Relaxed crystal structures

Ni2Pd13 (P-1), relaxed in r2SCAN:
{"group": "P-1", "cell": {"a": 4.743, "b": 6.704, "c": 7.263, "alpha": 71.64, "beta": 84.21, "gamma": 89.49}, "sites": [["Ni", "2i", 0.0674, 0.1341, 0.6001], ["Pd", "1a", 0, 0, 0], ["Pd", "2i", 0.1373, 0.2579, 0.2095], ["Pd", "2i", 0.1977, 0.4002, 0.7994], ["Pd", "2i", 0.2632, 0.533, 0.4018], ["Pd", "2i", 0.3337, 0.6673, 0.999], ["Pd", "2i", 0.3828, 0.8089, 0.5944], ["Pd", "2i", 0.473, 0.9304, 0.2042]]}

Pd3Si (Pnma), relaxed in r2SCAN:
{"group": "Pnma", "cell": {"a": 5.829, "b": 7.549, "c": 5.276}, "sites": [["Pd", "4c", 0.0055, 0.25, 0.0973], ["Pd", "8d", 0.1777, 0.0525, 0.6759], ["Si", "4c", 0.393, 0.25, 0.9692]]}

Pd3Si (Pm-3m), relaxed in r2SCAN:
{"group": "Pm-3m", "cell": {"a": 3.841}, "sites": [["Pd", "3c", 0, 0.5, 0.5], ["Si", "1a", 0, 0, 0]]}
